Relaxed structures from a DFT study of a vacancy of N next to interstitial H in Si3N4 (P63/m); on the N site with 3 Si at 1.73 to 1.74 Å

They can include metastable forms, forms that only their symmetry keeps from distorting, and reference structures, such as a clean host or a free molecule. Many lattices were held, and may come from another functional. Learned potentials proposed many of the starting structures, and made any amorphous part.

A supercell with the defect (1 H, 95 N and 72 Si atoms, charge -2), relaxed in r2SCAN:
168
Lattice="0 -13.173 0 11.4082 -6.5865 0 -3.8027 6.5865 11.6245" pbc="T T T"
N 8.634 -15.362 0.718
Si 5.391 -14.695 0.706
Si 10.027 -14.323 0.72
N 5.222 -12.964 0.719
N 1.376 -11.205 0.727
N 8.949 -11.241 0.736
Si -0.211 -10.501 0.725
Si 7.395 -10.499 0.728
N 0.006 -8.777 0.728
N 4.849 -8.755 0.729
N 7.657 -8.803 0.749
Si 1.586 -8.059 0.721
Si 6.289 -7.757 0.73
N 9.034 -6.439 0.74
N 1.362 -6.339 0.71
N 5.176 -4.626 0.721
Si 3.58 -3.909 0.716
N 3.805 -2.195 0.724
Si 2.38 -1.181 0.725
Si 9.355 -8.222 0.778
N 1.003 -2.167 0.761
N 10.389 -17.594 2.182
Si 7.823 -15.861 2.167
N 6.241 -15.144 2.152
N 2.418 -13.372 2.186
N 9.994 -13.382 2.179
Si 5.177 -12.009 2.169
Si 2.213 -11.659 2.178
Si 9.814 -11.65 2.179
N 3.799 -10.962 2.174
N 6.575 -10.988 2.186
Si 4.017 -9.243 2.17
N 2.434 -8.523 2.17
N 6.21 -6.798 2.183
Si 8.992 -5.469 2.17
Si 1.365 -5.418 2.174
Si 6.016 -5.075 2.172
N -0.01 -4.39 2.212
N 2.788 -4.423 2.177
N 7.612 -4.405 2.173
Si 0.216 -2.666 2.181
N 10.044 -8.574 2.342
N 8.631 -15.357 3.619
Si 5.395 -14.687 3.591
Si 10.027 -14.33 3.627
N 5.207 -12.96 3.619
N 1.376 -11.199 3.633
N 8.966 -11.219 3.639
Si -0.214 -10.504 3.632
Si 7.392 -10.498 3.636
N 0.003 -8.785 3.629
N 4.816 -8.751 3.631
Si 1.591 -8.098 3.627
Si 6.226 -7.74 3.638
N 1.402 -6.377 3.631
N 5.176 -4.623 3.627
Si 3.59 -3.912 3.623
N 3.808 -2.196 3.616
Si 2.42 -1.157 3.629
N 7.596 -8.783 3.674
Si 9.189 -8.101 3.708
N 9 -6.376 3.66
N 1.035 -2.187 3.664
N 6.234 -1.96 5.025
Si 5.179 -12.012 5.077
Si 2.21 -11.654 5.086
N 3.798 -10.97 5.076
N 6.582 -10.995 5.09
Si 4.012 -9.256 5.081
N 2.43 -8.548 5.081
N -1.403 -6.794 5.081
N 6.192 -6.791 5.091
Si 1.376 -5.428 5.082
Si 8.979 -5.423 5.1
Si -1.595 -5.07 5.087
Si 6.01 -5.064 5.086
N -0.006 -4.388 5.101
N 2.783 -4.416 5.077
N 7.598 -4.383 5.083
Si 0.208 -2.668 5.102
Si 7.817 -2.667 5.076
N 2.393 -0.202 5.087
N -1.015 2.171 5.091
N -1.377 -1.965 5.153
N 8.644 -15.36 6.514
N 5.197 -12.963 6.516
N 1.378 -11.207 6.543
N 8.976 -11.207 6.542
Si -0.21 -10.5 6.546
Si 7.391 -10.501 6.548
N 0.009 -8.785 6.533
N 4.823 -8.767 6.535
Si 1.595 -8.104 6.538
Si -1.379 -7.745 6.539
Si 6.223 -7.74 6.545
N 1.41 -6.379 6.536
N 5.164 -4.628 6.534
Si 3.587 -3.911 6.532
N 3.794 -2.197 6.5
Si 5.386 -1.515 6.467
Si 2.421 -1.155 6.539
N 7.605 -8.782 6.564
Si 9.196 -8.093 6.586
N 9.002 -6.371 6.556
N 1.016 -2.168 6.557
N 6.242 -1.984 7.833
Si 5.191 -12.056 8.006
N 3.811 -10.992 7.994
N 6.585 -11.006 7.996
Si 4.02 -9.276 7.991
N 2.438 -8.559 7.985
N -1.38 -6.788 7.983
N 6.187 -6.793 7.992
Si 1.374 -5.426 7.989
Si -1.591 -5.075 7.996
Si 6.01 -5.061 7.994
N -0.004 -4.378 7.999
N 2.772 -4.404 7.981
N 7.594 -4.387 7.97
Si 0.215 -2.659 8.015
Si 7.822 -2.662 7.996
N -1.367 -1.936 8.035
N 2.408 -0.212 7.994
Si -2.439 1.173 8.01
Si 2.215 1.511 8
N -1.013 2.164 7.993
N 0.004 -8.782 9.435
N 4.829 -8.775 9.44
Si 1.59 -8.11 9.439
Si -1.421 -7.768 9.445
N 1.421 -6.38 9.439
N 5.146 -4.654 9.437
N -2.427 -4.62 9.447
Si 3.591 -3.914 9.44
N 3.854 -2.217 9.422
Si 5.552 -1.636 9.397
Si 2.486 -1.172 9.446
N 5.231 0.148 9.436
N -2.799 4.42 9.416
Si 7.395 -10.501 9.453
N 7.61 -8.777 9.456
Si 6.224 -7.735 9.45
N 1.047 -2.17 9.455
Si -2.217 -1.471 9.477
N -2.442 0.249 9.473
N 1.375 1.961 9.451
Si -0.222 2.677 9.455
N 3.826 -11.014 10.897
N 6.581 -10.996 10.901
Si 4.027 -9.294 10.892
N 2.44 -8.569 10.885
N -1.375 -6.799 10.897
N 6.185 -6.787 10.898
Si 1.376 -5.426 10.892
Si -1.592 -5.087 10.899
Si 6.02 -5.039 10.899
N -0.004 -4.381 10.898
N 2.773 -4.402 10.896
N 7.514 -4.26 10.902
Si 0.223 -2.66 10.904
Si 7.351 -2.186 10.901
N -1.359 -1.936 10.911
H 7.354 -0.65 10.9
N 2.427 -0.222 10.9
Si 5.215 1.08 10.9
Si -2.532 1.294 10.903
Si 2.224 1.501 10.898
N -1.027 2.175 10.898
